Relaxed structures from a DFT study of AsCl3 adsorbed on bare Cu(111)

They can include metastable forms and reference structures, such as a clean host or a free molecule. Learned potentials proposed many of the starting structures, and made any amorphous part.

A slab (AsCl3Cu64), relaxed in r2SCAN+rVV10 with the first 32 atoms held:
68
Lattice="10.07 0 0 -5.035 8.7209 0 0 0 27" pbc="T T F"
Cu 0 1.454 5
Cu 2.518 1.454 5
Cu 5.035 1.454 5
Cu 7.553 1.454 5
Cu -1.259 3.634 5
Cu 1.259 3.634 5
Cu 3.776 3.634 5
Cu 6.294 3.634 5
Cu -2.518 5.814 5
Cu 0 5.814 5
Cu 2.518 5.814 5
Cu 5.035 5.814 5
Cu -3.776 7.994 5
Cu -1.259 7.994 5
Cu 1.259 7.994 5
Cu 3.776 7.994 5
Cu 1.259 0.727 7.056
Cu 3.776 0.727 7.056
Cu 6.294 0.727 7.056
Cu 8.811 0.727 7.056
Cu 0 2.907 7.056
Cu 2.518 2.907 7.056
Cu 5.035 2.907 7.056
Cu 7.553 2.907 7.056
Cu -1.259 5.087 7.056
Cu 1.259 5.087 7.056
Cu 3.776 5.087 7.056
Cu 6.294 5.087 7.056
Cu -2.518 7.267 7.056
Cu 0 7.267 7.056
Cu 2.518 7.267 7.056
Cu 5.035 7.267 7.056
Cu 2.48 0.023 9.094
Cu 5 0.023 9.091
Cu 7.515 0.022 9.092
Cu 10.03 0.022 9.087
Cu 1.22 2.202 9.094
Cu 3.738 2.2 9.1
Cu 6.26 2.203 9.088
Cu 8.772 2.202 9.091
Cu -0.039 4.38 9.091
Cu 2.479 4.382 9.096
Cu 4.997 4.382 9.098
Cu 7.513 4.39 9.114
Cu -1.31 6.559 9.118
Cu 1.221 6.565 9.093
Cu 3.739 6.564 9.094
Cu 6.265 6.555 9.116
Cu -0.053 1.482 11.126
Cu 2.46 1.499 11.13
Cu 4.995 1.498 11.122
Cu 7.506 1.481 11.124
Cu -1.298 3.644 11.117
Cu 6.233 3.648 11.117
Cu 1.211 3.661 11.127
Cu 3.722 3.663 11.131
Cu -0.028 5.828 11.106
Cu 2.471 5.84 11.128
Cu 4.965 5.837 11.119
Cu -3.844 8.037 11.106
Cu 1.228 8.025 11.126
Cu 3.727 8.023 11.123
Cu -1.296 8.052 11.107
Cu -2.581 5.817 11.209
As -1.381 7.793 13.412
Cl -2.585 5.859 13.741
Cl 0.419 7.35 14.613
Cl 2.562 0.463 14.733

A slab (AsCl3Cu64), relaxed in r2SCAN+rVV10 with the first 32 atoms held:
68
Lattice="10.07 0 0 -5.035 8.7209 0 0 0 27" pbc="T T F"
Cu 0 1.454 5
Cu 2.518 1.454 5
Cu 5.035 1.454 5
Cu 7.553 1.454 5
Cu -1.259 3.634 5
Cu 1.259 3.634 5
Cu 3.776 3.634 5
Cu 6.294 3.634 5
Cu -2.518 5.814 5
Cu 0 5.814 5
Cu 2.518 5.814 5
Cu 5.035 5.814 5
Cu -3.776 7.994 5
Cu -1.259 7.994 5
Cu 1.259 7.994 5
Cu 3.776 7.994 5
Cu 1.259 0.727 7.056
Cu 3.776 0.727 7.056
Cu 6.294 0.727 7.056
Cu 8.811 0.727 7.056
Cu 0 2.907 7.056
Cu 2.518 2.907 7.056
Cu 5.035 2.907 7.056
Cu 7.553 2.907 7.056
Cu -1.259 5.087 7.056
Cu 1.259 5.087 7.056
Cu 3.776 5.087 7.056
Cu 6.294 5.087 7.056
Cu -2.518 7.267 7.056
Cu 0 7.267 7.056
Cu 2.518 7.267 7.056
Cu 5.035 7.267 7.056
Cu 2.468 0.017 9.116
Cu 5 0.025 9.087
Cu 7.513 0.024 9.09
Cu 10.04 0.018 9.116
Cu 1.22 2.202 9.097
Cu 3.74 2.201 9.096
Cu 6.255 2.201 9.093
Cu 8.771 2.199 9.088
Cu -0.039 4.383 9.098
Cu 2.48 4.382 9.099
Cu 5 4.38 9.095
Cu 7.513 4.379 9.09
Cu -1.296 6.562 9.092
Cu 1.221 6.565 9.094
Cu 3.738 6.565 9.092
Cu 6.258 6.575 9.119
Cu -0.058 1.502 11.117
Cu 2.474 1.502 11.117
Cu 4.985 1.482 11.125
Cu 7.499 1.481 11.124
Cu -1.301 3.647 11.125
Cu 6.237 3.647 11.127
Cu 1.211 3.666 11.132
Cu 3.723 3.66 11.131
Cu -2.547 5.815 11.107
Cu -0.032 5.841 11.129
Cu 2.465 5.842 11.127
Cu 4.962 5.83 11.106
Cu -1.287 8.03 11.105
Cu 1.209 8.026 11.127
Cu 3.703 8.023 11.115
Cu -3.843 8.049 11.213
As -2.717 6.03 13.411
Cl -3.84 8.04 13.704
Cl 6.075 4.673 14.595
Cl -0.984 6.288 14.754

A slab (AsCl3Cu64), relaxed in r2SCAN+rVV10 with the first 32 atoms held:
68
Lattice="10.07 0 0 -5.035 8.7209 0 0 0 27" pbc="T T F"
Cu 0 1.454 5
Cu 2.518 1.454 5
Cu 5.035 1.454 5
Cu 7.553 1.454 5
Cu -1.259 3.634 5
Cu 1.259 3.634 5
Cu 3.776 3.634 5
Cu 6.294 3.634 5
Cu -2.518 5.814 5
Cu 0 5.814 5
Cu 2.518 5.814 5
Cu 5.035 5.814 5
Cu -3.776 7.994 5
Cu -1.259 7.994 5
Cu 1.259 7.994 5
Cu 3.776 7.994 5
Cu 1.259 0.727 7.056
Cu 3.776 0.727 7.056
Cu 6.294 0.727 7.056
Cu 8.811 0.727 7.056
Cu 0 2.907 7.056
Cu 2.518 2.907 7.056
Cu 5.035 2.907 7.056
Cu 7.553 2.907 7.056
Cu -1.259 5.087 7.056
Cu 1.259 5.087 7.056
Cu 3.776 5.087 7.056
Cu 6.294 5.087 7.056
Cu -2.518 7.267 7.056
Cu 0 7.267 7.056
Cu 2.518 7.267 7.056
Cu 5.035 7.267 7.056
Cu 2.502 0.01 9.095
Cu 5.006 0.011 9.12
Cu 10.042 0.005 9.096
Cu 1.233 2.204 9.101
Cu 3.77 2.184 9.096
Cu 6.258 2.179 9.094
Cu 8.791 2.212 9.093
Cu -0.019 4.371 9.12
Cu 2.477 4.37 9.117
Cu 5.008 4.388 9.087
Cu 7.546 4.368 9.094
Cu 6.249 6.542 9.092
Cu -1.274 6.57 9.123
Cu 1.237 6.553 9.123
Cu 3.754 6.558 9.115
Cu 2.51 8.716 9.124
Cu -0.098 1.483 11.108
Cu 2.526 1.522 11.109
Cu 7.521 1.5 11.091
Cu 3.769 3.637 11.089
Cu 6.265 3.651 11.098
Cu -2.571 5.815 11.092
Cu 2.486 5.801 11.128
Cu -0.047 5.857 11.141
Cu -3.786 7.941 11.101
Cu 1.263 8.022 11.134
Cu 5.029 1.505 11.182
Cu 1.236 3.613 11.215
Cu -1.328 3.652 11.188
Cu 5.023 5.79 11.174
Cu -1.332 8.027 11.226
Cu 3.786 8.034 11.228
As 1.22 0.72 12.846
Cl -0.054 4.541 13.02
Cl 3.635 6.415 13.018
Cl 0.123 8.689 13.017

A slab (AsCl3Cu64), relaxed in rev-vdW-DF2 with the first 32 atoms held:
68
Lattice="10.204 0 0 -5.102 8.8369 0 0 0 27.3591" pbc="T T F"
Cu 0 1.473 5.066
Cu 2.551 1.473 5.066
Cu 5.102 1.473 5.066
Cu 7.653 1.473 5.066
Cu -1.276 3.682 5.066
Cu 1.276 3.682 5.066
Cu 3.826 3.682 5.066
Cu 6.378 3.682 5.066
Cu -2.551 5.891 5.066
Cu 0 5.891 5.066
Cu 2.551 5.891 5.066
Cu 5.102 5.891 5.066
Cu -3.826 8.1 5.066
Cu -1.276 8.1 5.066
Cu 1.276 8.1 5.066
Cu 3.826 8.1 5.066
Cu 1.276 0.737 7.15
Cu 3.826 0.737 7.15
Cu 6.378 0.737 7.15
Cu 8.928 0.737 7.15
Cu 0 2.946 7.15
Cu 2.551 2.946 7.15
Cu 5.102 2.946 7.15
Cu 7.653 2.946 7.15
Cu -1.276 5.155 7.15
Cu 1.276 5.155 7.15
Cu 3.826 5.155 7.15
Cu 6.378 5.155 7.15
Cu -2.551 7.364 7.15
Cu 0 7.364 7.15
Cu 2.552 7.364 7.15
Cu 5.102 7.364 7.15
Cu 2.508 0.006 9.224
Cu 5.075 0.019 9.197
Cu 7.636 0.008 9.22
Cu 10.173 0.013 9.235
Cu 1.236 2.218 9.225
Cu 3.797 2.226 9.2
Cu 6.348 2.241 9.223
Cu 8.911 2.215 9.22
Cu 2.526 4.436 9.199
Cu 5.088 4.428 9.224
Cu 7.61 4.436 9.219
Cu -0.031 4.451 9.227
Cu -1.296 6.637 9.226
Cu 1.229 6.635 9.236
Cu 3.794 6.658 9.22
Cu 6.346 6.659 9.209
Cu 7.596 1.492 11.238
Cu -1.304 3.693 11.229
Cu -2.596 5.929 11.24
Cu 5.041 5.888 11.23
Cu -0.026 1.531 11.315
Cu 2.545 1.514 11.251
Cu 5.059 1.489 11.262
Cu 1.261 3.705 11.253
Cu 3.783 3.696 11.264
Cu 2.515 5.899 11.257
Cu -3.834 8.126 11.311
Cu -1.292 8.149 11.257
Cu 1.23 8.13 11.259
Cu 3.755 8.096 11.32
Cu 6.335 3.683 11.363
Cu -0.019 5.913 11.371
Cl 10.162 0.022 13.191
As -2.656 6.009 13.568
Cl 6.775 3.832 13.86
Cl -0.385 5.633 13.882

A slab (AsCl3Cu64), relaxed in vdW-DF2 with the first 32 atoms held:
68
Lattice="10.6168 0 0 -5.3084 9.1944 0 0 0 28.4661" pbc="T T F"
Cu 0 1.533 5.271
Cu 2.655 1.533 5.271
Cu 5.308 1.533 5.271
Cu 7.963 1.533 5.271
Cu -1.327 3.831 5.271
Cu 1.327 3.831 5.271
Cu 3.981 3.831 5.271
Cu 6.636 3.831 5.271
Cu -2.655 6.13 5.271
Cu 0 6.13 5.271
Cu 2.655 6.13 5.271
Cu 5.308 6.13 5.271
Cu -3.981 8.428 5.271
Cu -1.327 8.428 5.271
Cu 1.327 8.428 5.271
Cu 3.981 8.428 5.271
Cu 1.327 0.766 7.439
Cu 3.981 0.766 7.439
Cu 6.636 0.766 7.439
Cu 9.289 0.766 7.439
Cu 0 3.065 7.439
Cu 2.655 3.065 7.439
Cu 5.308 3.065 7.439
Cu 7.963 3.065 7.439
Cu -1.327 5.363 7.439
Cu 1.327 5.363 7.439
Cu 3.981 5.363 7.439
Cu 6.636 5.363 7.439
Cu -2.655 7.662 7.439
Cu 0 7.662 7.439
Cu 2.655 7.662 7.439
Cu 5.308 7.662 7.439
Cu 2.635 0.004 9.612
Cu 5.276 0.003 9.589
Cu 7.941 0.006 9.561
Cu 1.324 2.298 9.592
Cu 3.95 2.297 9.596
Cu 6.62 2.326 9.579
Cu 9.268 2.31 9.554
Cu -0.022 4.628 9.582
Cu 2.641 4.614 9.57
Cu 5.308 4.607 9.594
Cu 7.931 4.623 9.601
Cu -3.978 6.917 9.611
Cu 1.292 6.897 9.603
Cu 3.959 6.903 9.569
Cu 5.306 9.193 9.593
Cu -1.359 6.907 9.652
Cu 7.951 1.518 11.706
Cu -0.054 1.56 11.693
Cu 5.323 1.558 11.689
Cu -1.323 3.806 11.661
Cu 1.318 3.849 11.707
Cu 3.96 3.863 11.717
Cu 2.647 6.143 11.729
Cu 5.248 6.144 11.711
Cu 1.336 8.444 11.721
Cu 3.942 8.438 11.728
Cu -1.282 8.464 11.744
Cu 2.644 1.623 11.774
Cu 6.6 3.797 11.784
Cu -2.71 6.11 11.794
Cu 0.023 6.134 11.805
Cu -4.073 8.443 11.762
Cl 2.67 0.071 13.757
As -2.737 6.086 14.252
Cl 7.158 3.853 14.53
Cl -0.41 5.834 14.543

The free adsorbate (AsCl3), relaxed in rev-vdW-DF2:
4
AsCl3
As 0.057 -0.37 0.677
Cl -1.406 -1.119 -0.783
Cl 1.845 -0.27 -0.599
Cl -0.497 1.759 0.705

The free adsorbate (AsCl3), relaxed in vdW-DF2:
4
AsCl3
As 0.058 -0.371 0.679
Cl -1.442 -1.151 -0.798
Cl 1.894 -0.281 -0.61
Cl -0.51 1.803 0.729

A slab (AsCl3Cu64), relaxed in rev-vdW-DF2 with the first 32 atoms held:
68
Lattice="10.204 0 0 -5.102 8.8369 0 0 0 27.3591" pbc="T T F"
Cu 0 1.473 5.066
Cu 2.551 1.473 5.066
Cu 5.102 1.473 5.066
Cu 7.653 1.473 5.066
Cu -1.276 3.682 5.066
Cu 1.276 3.682 5.066
Cu 3.826 3.682 5.066
Cu 6.378 3.682 5.066
Cu -2.551 5.891 5.066
Cu 0 5.891 5.066
Cu 2.551 5.891 5.066
Cu 5.102 5.891 5.066
Cu -3.826 8.1 5.066
Cu -1.276 8.1 5.066
Cu 1.276 8.1 5.066
Cu 3.826 8.1 5.066
Cu 1.276 0.737 7.15
Cu 3.826 0.737 7.15
Cu 6.378 0.737 7.15
Cu 8.928 0.737 7.15
Cu 0 2.946 7.15
Cu 2.551 2.946 7.15
Cu 5.102 2.946 7.15
Cu 7.653 2.946 7.15
Cu -1.276 5.155 7.15
Cu 1.276 5.155 7.15
Cu 3.826 5.155 7.15
Cu 6.378 5.155 7.15
Cu -2.551 7.364 7.15
Cu 0 7.364 7.15
Cu 2.552 7.364 7.15
Cu 5.102 7.364 7.15
Cu -0.007 0.017 9.211
Cu 2.547 0.005 9.242
Cu 5.072 0.011 9.225
Cu 7.614 0.009 9.204
Cu 1.257 2.22 9.225
Cu 6.343 2.225 9.219
Cu 8.924 2.207 9.215
Cu -0.027 4.438 9.192
Cu 2.532 4.435 9.226
Cu 5.088 4.434 9.226
Cu 7.64 4.437 9.194
Cu 3.805 6.625 9.22
Cu -1.294 6.653 9.223
Cu 3.799 2.229 9.27
Cu 1.261 6.649 9.26
Cu 6.334 6.651 9.25
Cu 7.631 1.483 11.236
Cu 1.218 3.714 11.238
Cu 3.784 8.129 11.207
Cu -0.063 1.486 11.315
Cu 2.534 1.52 11.298
Cu 5.104 1.531 11.303
Cu -1.303 3.618 11.265
Cu 3.806 3.684 11.311
Cu 6.398 3.703 11.269
Cu -2.634 5.938 11.269
Cu 0.002 5.905 11.291
Cu 2.499 5.931 11.32
Cu 5.085 5.925 11.319
Cu -3.867 8.102 11.311
Cu -1.292 8.075 11.327
Cu 1.277 8.131 11.315
As -1.375 5.115 13.041
Cl 5.109 0.13 13.176
Cl 1.265 0.76 13.159
Cl 3.78 5.167 13.174

A slab (AsCl3Cu64), relaxed in vdW-DF2 with the first 32 atoms held:
68
Lattice="10.6168 0 0 -5.3084 9.1944 0 0 0 28.4661" pbc="T T F"
Cu 0 1.533 5.271
Cu 2.655 1.533 5.271
Cu 5.308 1.533 5.271
Cu 7.963 1.533 5.271
Cu -1.327 3.831 5.271
Cu 1.327 3.831 5.271
Cu 3.981 3.831 5.271
Cu 6.636 3.831 5.271
Cu -2.655 6.13 5.271
Cu 0 6.13 5.271
Cu 2.655 6.13 5.271
Cu 5.308 6.13 5.271
Cu -3.981 8.428 5.271
Cu -1.327 8.428 5.271
Cu 1.327 8.428 5.271
Cu 3.981 8.428 5.271
Cu 1.327 0.766 7.439
Cu 3.981 0.766 7.439
Cu 6.636 0.766 7.439
Cu 9.289 0.766 7.439
Cu 0 3.065 7.439
Cu 2.655 3.065 7.439
Cu 5.308 3.065 7.439
Cu 7.963 3.065 7.439
Cu -1.327 5.363 7.439
Cu 1.327 5.363 7.439
Cu 3.981 5.363 7.439
Cu 6.636 5.363 7.439
Cu -2.655 7.662 7.439
Cu 0 7.662 7.439
Cu 2.655 7.662 7.439
Cu 5.308 7.662 7.439
Cu 0.015 0.009 9.581
Cu -1.314 2.297 9.59
Cu 1.322 2.295 9.594
Cu 6.608 2.297 9.58
Cu -2.649 4.61 9.565
Cu -0.023 4.612 9.555
Cu 2.65 4.608 9.599
Cu 5.304 4.607 9.594
Cu -1.331 6.91 9.603
Cu 1.325 6.906 9.64
Cu 3.975 6.877 9.588
Cu 6.616 6.902 9.647
Cu -2.642 9.188 9.623
Cu -0.018 9.192 9.599
Cu 2.625 9.193 9.562
Cu 3.966 2.305 9.651
Cu 3.953 8.446 11.64
Cu 7.959 1.526 11.67
Cu 6.666 3.824 11.683
Cu 1.275 3.853 11.661
Cu -0.072 1.536 11.77
Cu 2.659 1.584 11.75
Cu 5.335 1.597 11.766
Cu -1.354 3.734 11.77
Cu 3.971 3.8 11.769
Cu 0.047 6.139 11.764
Cu -2.724 6.151 11.79
Cu 2.612 6.168 11.78
Cu 5.324 6.156 11.778
Cu -4.006 8.393 11.774
Cu -1.328 8.374 11.764
Cu 1.369 8.444 11.768
As -1.333 5.319 13.561
Cl 5.345 0.143 13.704
Cl 1.336 0.779 13.678
Cl 3.964 5.346 13.699

A slab (Cu64), relaxed in rev-vdW-DF2 with the first 32 atoms held:
64
Lattice="10.204 0 0 -5.102 8.8369 0 0 0 27.3591" pbc="T T F"
Cu 0 1.473 5.066
Cu 2.551 1.473 5.066
Cu 5.102 1.473 5.066
Cu 7.653 1.473 5.066
Cu -1.276 3.682 5.066
Cu 1.276 3.682 5.066
Cu 3.826 3.682 5.066
Cu 6.378 3.682 5.066
Cu -2.551 5.891 5.066
Cu 0 5.891 5.066
Cu 2.551 5.891 5.066
Cu 5.102 5.891 5.066
Cu -3.826 8.1 5.066
Cu -1.276 8.1 5.066
Cu 1.276 8.1 5.066
Cu 3.826 8.1 5.066
Cu 1.276 0.737 7.15
Cu 3.826 0.737 7.15
Cu 6.378 0.737 7.15
Cu 8.928 0.737 7.15
Cu 0 2.946 7.15
Cu 2.551 2.946 7.15
Cu 5.102 2.946 7.15
Cu 7.653 2.946 7.15
Cu -1.276 5.155 7.15
Cu 1.276 5.155 7.15
Cu 3.826 5.155 7.15
Cu 6.378 5.155 7.15
Cu -2.551 7.364 7.15
Cu 0 7.364 7.15
Cu 2.552 7.364 7.15
Cu 5.102 7.364 7.15
Cu 2.518 0.019 9.217
Cu 5.069 0.019 9.216
Cu 7.62 0.019 9.217
Cu 10.171 0.019 9.217
Cu 1.243 2.228 9.217
Cu 3.794 2.228 9.216
Cu 6.345 2.228 9.217
Cu 8.896 2.228 9.217
Cu -0.033 4.437 9.217
Cu 2.518 4.437 9.216
Cu 5.07 4.437 9.217
Cu 7.62 4.437 9.217
Cu -1.308 6.646 9.217
Cu 1.243 6.646 9.217
Cu 3.794 6.646 9.217
Cu 6.345 6.647 9.216
Cu -0.039 1.496 11.277
Cu 2.512 1.496 11.277
Cu 5.063 1.496 11.277
Cu 7.613 1.496 11.276
Cu -1.315 3.705 11.276
Cu 1.237 3.705 11.277
Cu 3.787 3.704 11.277
Cu 6.338 3.704 11.277
Cu -2.59 5.914 11.276
Cu -0.039 5.914 11.277
Cu 2.511 5.914 11.277
Cu 5.062 5.913 11.276
Cu -3.865 8.123 11.277
Cu -1.314 8.124 11.277
Cu 1.236 8.123 11.277
Cu 3.786 8.123 11.277
